Relaxed crystal structures

NbRuAs (Pnma), no spin, relaxed in r2SCAN:
{"group": "Pnma", "cell": {"a": 6.467, "b": 3.867, "c": 7.345}, "sites": [["Nb", "4c", 0.0245, 0.25, 0.1763], ["Ru", "4c", 0.1434, 0.25, 0.5617], ["As", "4c", 0.2647, 0.25, 0.8765]]}

NbCoRuBe (F-43m), relaxed in r2SCAN:
{"group": "F-43m", "cell": {"a": 5.868}, "sites": [["Nb", "4a", 0, 0, 0], ["Be", "4b", 0.5, 0.5, 0.5], ["Ru", "4c", 0.25, 0.25, 0.25], ["Co", "4d", 0.75, 0.75, 0.75]]}

Nb2Ru3Si2 (R3m), relaxed in r2SCAN:
{"group": "R3m", "cell": {"a": 4.24, "c": 20.675}, "sites": [["Nb", "3a", 0, 0, 0], ["Ru", "3a", 0, 0, 0.1217], ["Si", "3a", 0, 0, 0.2504], ["Nb", "3a", 0, 0, 0.489], ["Ru", "3a", 0, 0, 0.6185], ["Si", "3a", 0, 0, 0.7412], ["Ru", "3a", 0, 0, 0.871]]}

Nb2Ru3GeSi (R3m), no spin, relaxed in r2SCAN:
{"group": "R3m", "cell": {"a": 4.28, "c": 20.67}, "sites": [["Nb", "3a", 0, 0, 0], ["Ru", "3a", 0, 0, 0.1204], ["Ge", "3a", 0, 0, 0.2523], ["Nb", "3a", 0, 0, 0.4886], ["Ru", "3a", 0, 0, 0.6195], ["Si", "3a", 0, 0, 0.7414], ["Ru", "3a", 0, 0, 0.869]]}

Nb2Ru3AlAs (R3m), no spin, relaxed in r2SCAN:
{"group": "R3m", "cell": {"a": 4.282, "c": 21.015}, "sites": [["Nb", "3a", 0, 0, 0], ["Ru", "3a", 0, 0, 0.1235], ["Al", "3a", 0, 0, 0.2524], ["Nb", "3a", 0, 0, 0.4934], ["Ru", "3a", 0, 0, 0.621], ["As", "3a", 0, 0, 0.7411], ["Ru", "3a", 0, 0, 0.8738]]}

Nb3Ru3Sb2As (P3m1), relaxed in r2SCAN:
{"group": "P3m1", "cell": {"a": 4.302, "c": 10.569}, "sites": [["Nb", "1a", 0, 0, 0], ["Ru", "1a", 0, 0, 0.239], ["Sb", "1a", 0, 0, 0.4908], ["Nb", "1c", "2/3", "1/3", 0.3193], ["Ru", "1c", "2/3", "1/3", 0.5767], ["Sb", "1c", "2/3", "1/3", 0.8296], ["Nb", "1b", "1/3", "2/3", 0.6622], ["Ru", "1b", "1/3", "2/3", 0.9186], ["As", "1b", "1/3", "2/3", 0.1606]]}

Nb2Ru3SnGe (R3m), relaxed in r2SCAN:
{"group": "R3m", "cell": {"a": 4.389, "c": 21.025}, "sites": [["Nb", "3a", 0, 0, 0], ["Ru", "3a", 0, 0, 0.1191], ["Sn", "3a", 0, 0, 0.2515], ["Nb", "3a", 0, 0, 0.4871], ["Ru", "3a", 0, 0, 0.6194], ["Ge", "3a", 0, 0, 0.7401], ["Ru", "3a", 0, 0, 0.8667]]}
